Relaxed structures: F-43m GaAs(100) on Pnma LaYO3(100)

6 cells of GaAs(100) on 2 of LaYO3(100), with [010] along [001]; the film is strained by +3.9% and +0.1% in the plane and −1.8% along its normal. The learned potential PET-MAD placed the film on the substrate, for up to three pairs of terminations. DFT then relaxed up to 6 Å on each side of the interface, with the rest of the substrate held and the rest of the film rigid, and the same atoms of each slab alone.

The strained slab of F-43m GaAs(100) alone (48 As and 48 Ga atoms), relaxed in r2SCAN+rVV10:
96
Lattice="5.8676 0 0 0 16.9742 0 0 0 33.6" pbc="T T F"
Ga 2.067 1.417 6.84
Ga 2.067 7.075 6.837
Ga 2.068 12.732 6.838
As 3.707 3.017 6.961
As 0.426 5.476 6.959
As 3.708 8.674 6.958
As 0.427 11.132 6.96
As 3.708 14.331 6.96
As 0.427 16.792 6.962
Ga 5 1.417 8.45
Ga 5.001 7.075 8.448
Ga 5.001 12.732 8.449
Ga 2.066 4.247 8.464
Ga 2.068 9.903 8.464
Ga 2.068 15.561 8.464
As 3.538 0.002 9.869
As 0.596 2.831 9.869
As 3.538 5.66 9.869
As 0.596 8.489 9.868
As 3.538 11.317 9.869
As 0.596 14.146 9.869
Ga 2.067 1.416 11.252
Ga 5.001 4.245 11.255
Ga 2.067 7.074 11.252
Ga 5.001 9.903 11.255
Ga 2.067 12.732 11.252
Ga 5.001 15.561 11.255
As 0.601 0.001 12.64
As 3.534 2.83 12.64
As 0.601 5.659 12.64
As 3.534 8.489 12.64
As 0.601 11.318 12.64
As 3.534 14.147 12.64
Ga 5.001 1.416 14.027
Ga 2.067 4.245 14.027
Ga 5.001 7.074 14.027
Ga 2.067 9.903 14.027
Ga 5.001 12.732 14.027
Ga 2.067 15.561 14.027
As 3.534 0.001 15.415
As 0.601 2.83 15.415
As 3.534 5.659 15.415
As 0.601 8.489 15.415
As 3.534 11.318 15.415
As 0.601 14.147 15.415
Ga 2.067 1.416 16.802
Ga 5.001 4.245 16.802
Ga 2.067 7.074 16.802
Ga 5.001 9.903 16.802
Ga 2.067 12.732 16.802
Ga 5.001 15.561 16.802
As 0.601 0.001 18.189
As 3.534 2.83 18.189
As 0.601 5.659 18.189
As 3.534 8.489 18.189
As 0.601 11.318 18.189
As 3.534 14.147 18.189
Ga 5.001 1.416 19.576
Ga 2.067 4.245 19.576
Ga 5.001 7.074 19.576
Ga 2.067 9.903 19.576
Ga 5.001 12.732 19.576
Ga 2.067 15.561 19.576
As 3.534 0.001 20.963
As 0.601 2.83 20.963
As 3.534 5.659 20.963
As 0.601 8.489 20.963
As 3.534 11.318 20.963
As 0.601 14.147 20.963
Ga 2.067 1.416 22.35
Ga 5.001 4.245 22.35
Ga 2.067 7.074 22.35
Ga 5.001 9.903 22.35
Ga 2.067 12.732 22.35
Ga 5.001 15.561 22.35
As 0.605 -0.001 23.728
As 3.528 2.834 23.729
As 0.605 5.657 23.728
As 3.528 8.492 23.729
As 0.605 11.315 23.728
As 3.528 14.15 23.729
Ga 4.999 1.413 25.137
Ga 4.999 7.071 25.137
Ga 4.999 12.729 25.137
Ga 2.066 4.247 25.163
Ga 2.066 9.905 25.163
Ga 2.066 15.563 25.163
As 3.359 0.194 26.634
As 0.769 2.642 26.631
As 3.359 5.852 26.634
As 0.769 8.3 26.631
As 3.359 11.51 26.634
As 0.769 13.958 26.631
Ga 4.994 4.244 26.715
Ga 4.994 9.902 26.715
Ga 4.994 15.56 26.715

The interface (48 As, 48 Ga, 24 La, 72 O and 24 Y atoms), relaxed in r2SCAN+rVV10:
216
Lattice="5.8676 0 0 0 16.9742 0 0 0 53.76" pbc="T T F"
O 5.118 0.135 6.502
O 5.119 4.106 6.504
O 5.118 8.622 6.502
O 5.119 12.593 6.504
O 2.282 2.12 6.969
O 2.282 10.607 6.969
La 5.817 6.365 7.153
La 5.817 14.852 7.153
Y 3.102 0.098 7.363
Y 3.101 4.144 7.364
Y 3.102 8.585 7.363
Y 3.101 12.631 7.364
La 0.062 2.122 7.456
La 0.062 10.609 7.456
O 3.574 6.364 7.574
O 3.574 14.851 7.574
O 1.266 4.877 8.526
O 1.265 7.856 8.523
O 1.266 13.364 8.526
O 1.265 16.343 8.523
O 4.008 0.545 9.235
O 4.009 3.692 9.235
O 4.008 9.032 9.235
O 4.009 12.179 9.235
O 0.772 2.121 9.914
O 0.772 10.609 9.914
La 2.799 6.365 9.999
La 2.799 14.852 9.999
Y 0.029 0.01 10.317
Y 0.031 4.232 10.318
Y 0.029 8.497 10.317
Y 0.031 12.719 10.318
O 5.147 6.366 10.618
O 5.147 14.853 10.618
La 3.021 2.121 10.678
La 3.021 10.608 10.678
O 1.808 4.83 11.521
O 1.808 7.901 11.521
O 1.808 13.317 11.521
O 1.808 16.388 11.521
O 4.741 0.587 12.202
O 4.741 3.657 12.202
O 4.741 9.074 12.202
O 4.741 12.144 12.202
O 2.17 2.122 13.017
O 2.17 10.609 13.017
La 0.093 6.365 13.078
La 0.093 14.852 13.078
Y 2.934 0 13.381
Y 2.934 4.244 13.381
Y 2.934 8.487 13.381
Y 2.934 12.731 13.381
La 5.774 2.122 13.683
O 3.697 6.365 13.744
La 5.774 10.609 13.683
O 3.697 14.852 13.744
O 1.126 4.83 14.559
O 1.126 7.901 14.559
O 1.126 13.317 14.559
O 1.126 16.388 14.559
O 4.06 0.587 15.24
O 4.06 3.657 15.24
O 4.06 9.074 15.24
O 4.06 12.144 15.24
O 0.764 2.122 16.054
La 2.841 6.365 16.116
O 0.764 10.609 16.054
La 2.841 14.852 16.116
Y 0 0 16.418
Y 0 4.244 16.418
Y 0 8.487 16.418
Y 0 12.731 16.418
La 3.027 2.122 16.72
La 3.027 10.609 16.72
O 5.104 6.365 16.782
O 5.104 14.852 16.782
O 1.808 4.83 17.596
O 1.808 7.901 17.596
O 1.808 13.317 17.596
O 1.808 16.388 17.596
O 4.741 0.587 18.277
O 4.741 3.657 18.277
O 4.741 9.074 18.277
O 4.741 12.144 18.277
O 2.257 2.084 19.075
O 2.245 10.632 19.091
La 0.094 14.887 19.092
La 0.063 6.341 19.226
Y 2.962 0 19.506
Y 2.959 4.229 19.474
Y 2.952 8.486 19.466
Y 2.947 12.742 19.476
La 5.84 2.2 19.697
La 5.857 10.519 19.686
O 3.575 6.366 19.886
O 3.711 14.846 19.873
O 0.99 4.534 20.403
O 0.962 8.177 20.376
O 1.018 13.28 20.504
O 1.175 16.269 20.762
O 4.195 3.497 21.267
O 4.141 9.25 21.286
O 3.945 0.379 21.529
O 3.748 12.41 21.601
O 0.82 2.005 21.92
O 0.696 10.698 22.104
O 5.44 6.304 22.192
Y 5.776 12.857 22.259
La 2.868 14.903 22.291
Y 0.182 4.235 22.402
La 3.104 6.375 22.369
Y 0.133 8.443 22.384
Y 0.011 16.922 22.495
La 2.92 2.204 22.769
La 2.877 10.491 22.819
O 5.019 14.888 22.831
O 2.21 4.46 23.205
O 2.135 8.331 23.175
O 1.56 13.233 23.797
O 1.817 16.817 23.967
As 5.49 2.155 24.657
As 4.698 7.66 24.923
As 0.406 12.411 24.977
Ga 1.192 0.529 25.574
Ga 0.599 6.858 26.296
Ga 3.771 9.345 26.385
Ga 1.899 11.16 26.443
Ga 4.964 13.975 26.407
Ga 4.399 3.057 26.48
As 5.816 16.066 27.298
As 2.576 1.799 27.388
As 5.625 4.834 27.541
As 2.928 13.157 27.535
As 2.518 7.614 27.652
As 5.662 10.373 27.679
Ga 4.204 0.437 28.774
Ga 1.38 14.659 28.828
Ga 1.205 3.284 28.884
Ga 4.047 6.121 28.932
Ga 1.119 8.935 29.117
Ga 4.304 11.831 29.068
As 5.611 1.863 30.268
As 2.664 4.666 30.319
As 5.752 13.301 30.342
As 2.765 16.062 30.28
As 5.537 7.481 30.392
As 2.717 10.392 30.353
Ga 1.241 0.476 31.713
Ga 4.175 3.305 31.713
Ga 1.241 6.135 31.713
Ga 4.175 8.964 31.713
Ga 1.241 11.793 31.713
Ga 4.175 14.622 31.713
As 2.708 1.891 33.1
As 5.642 4.72 33.1
As 2.708 7.549 33.1
As 5.642 10.378 33.1
As 2.708 13.207 33.1
As 5.642 16.036 33.1
Ga 4.175 0.476 34.487
Ga 1.241 3.305 34.487
Ga 4.175 6.135 34.487
Ga 1.241 8.964 34.487
Ga 4.175 11.793 34.487
Ga 1.241 14.622 34.487
As 5.642 1.891 35.874
As 2.708 4.72 35.874
As 5.642 7.549 35.874
As 2.708 10.378 35.874
As 5.642 13.207 35.874
As 2.708 16.036 35.874
Ga 1.241 0.476 37.261
Ga 4.175 3.305 37.261
Ga 1.241 6.135 37.261
Ga 4.175 8.964 37.261
Ga 1.241 11.793 37.261
Ga 4.175 14.622 37.261
As 2.708 1.891 38.648
As 5.642 4.72 38.648
As 2.708 7.549 38.648
As 5.642 10.378 38.648
As 2.708 13.207 38.648
As 5.642 16.036 38.648
Ga 4.175 0.476 40.035
Ga 1.241 3.305 40.035
Ga 4.175 6.135 40.035
Ga 1.241 8.964 40.035
Ga 4.175 11.793 40.035
Ga 1.241 14.622 40.035
As 5.642 1.891 41.422
As 2.708 4.72 41.422
As 5.642 7.549 41.422
As 2.708 10.378 41.422
As 5.642 13.207 41.422
As 2.708 16.036 41.422
Ga 1.217 0.486 42.816
Ga 4.195 3.294 42.809
Ga 1.217 6.144 42.816
Ga 4.195 8.952 42.809
Ga 1.217 11.802 42.816
Ga 4.195 14.61 42.809
As 2.711 1.891 44.2
As 5.639 4.715 44.245
As 2.711 7.549 44.2
As 5.639 10.373 44.245
As 2.711 13.207 44.2
As 5.639 16.031 44.245
Ga 3.799 0.11 45.508
Ga 1.62 3.664 45.51
Ga 3.799 5.768 45.508
Ga 1.62 9.322 45.51
Ga 3.799 11.426 45.508
Ga 1.62 14.98 45.51
As 2.664 4.766 47.284
As 2.664 10.424 47.284
As 2.664 16.082 47.284

The strained slab of F-43m GaAs(100) alone (48 As and 48 Ga atoms), relaxed in r2SCAN+rVV10:
96
Lattice="5.8676 0 0 0 16.9742 0 0 0 35.84" pbc="T T F"
As 5.65 1.859 6.506
As 5.65 7.518 6.505
As 5.65 13.177 6.506
Ga 0.838 0.798 8.278
Ga 4.554 2.88 8.278
Ga 0.837 6.456 8.277
Ga 4.553 8.538 8.277
Ga 0.836 12.114 8.277
Ga 4.552 14.197 8.278
As 2.697 1.838 9.549
As 2.697 7.496 9.548
As 2.696 13.154 9.548
As 5.628 4.671 9.598
As 5.626 10.329 9.598
As 5.627 15.987 9.598
Ga 4.144 0.42 10.986
Ga 1.252 3.265 10.981
Ga 4.144 6.079 10.985
Ga 1.252 8.923 10.98
Ga 4.143 11.737 10.985
Ga 1.251 14.581 10.981
As 5.632 1.843 12.365
As 2.697 4.671 12.383
As 5.632 7.501 12.365
As 2.697 10.329 12.383
As 5.632 13.159 12.365
As 2.697 15.987 12.383
Ga 1.23 0.427 13.759
Ga 4.164 3.256 13.759
Ga 1.23 6.085 13.759
Ga 4.164 8.914 13.759
Ga 1.23 11.743 13.759
Ga 4.164 14.572 13.759
As 2.697 1.842 15.146
As 5.631 4.671 15.146
As 2.697 7.5 15.146
As 5.631 10.329 15.146
As 2.697 13.158 15.146
As 5.631 15.987 15.146
Ga 4.164 0.427 16.533
Ga 1.23 3.256 16.533
Ga 4.164 6.085 16.533
Ga 1.23 8.914 16.533
Ga 4.164 11.743 16.533
Ga 1.23 14.572 16.533
As 5.631 1.842 17.92
As 2.697 4.671 17.92
As 5.631 7.5 17.92
As 2.697 10.329 17.92
As 5.631 13.158 17.92
As 2.697 15.987 17.92
Ga 1.23 0.427 19.307
Ga 4.164 3.256 19.307
Ga 1.23 6.085 19.307
Ga 4.164 8.914 19.307
Ga 1.23 11.743 19.307
Ga 4.164 14.572 19.307
As 2.697 1.842 20.694
As 5.631 4.671 20.694
As 2.697 7.5 20.694
As 5.631 10.329 20.694
As 2.697 13.158 20.694
As 5.631 15.987 20.694
Ga 4.164 0.427 22.081
Ga 1.23 3.256 22.081
Ga 4.164 6.085 22.081
Ga 1.23 8.914 22.081
Ga 4.164 11.743 22.081
Ga 1.23 14.572 22.081
As 5.631 1.842 23.468
As 2.697 4.671 23.468
As 5.631 7.5 23.468
As 2.697 10.329 23.468
As 5.631 13.158 23.468
As 2.697 15.987 23.468
Ga 1.206 0.437 24.861
Ga 4.184 3.245 24.854
Ga 1.206 6.095 24.861
Ga 4.184 8.903 24.854
Ga 1.206 11.753 24.861
Ga 4.184 14.561 24.854
As 2.7 1.842 26.245
As 2.7 7.5 26.245
As 2.7 13.158 26.245
As 5.628 4.665 26.29
As 5.628 10.323 26.29
As 5.628 15.982 26.29
Ga 3.788 0.061 27.553
Ga 1.609 3.615 27.556
Ga 3.788 5.719 27.553
Ga 1.609 9.273 27.556
Ga 3.788 11.377 27.553
Ga 1.609 14.931 27.556
As 2.653 4.717 29.329
As 2.653 10.375 29.329
As 2.653 16.033 29.329
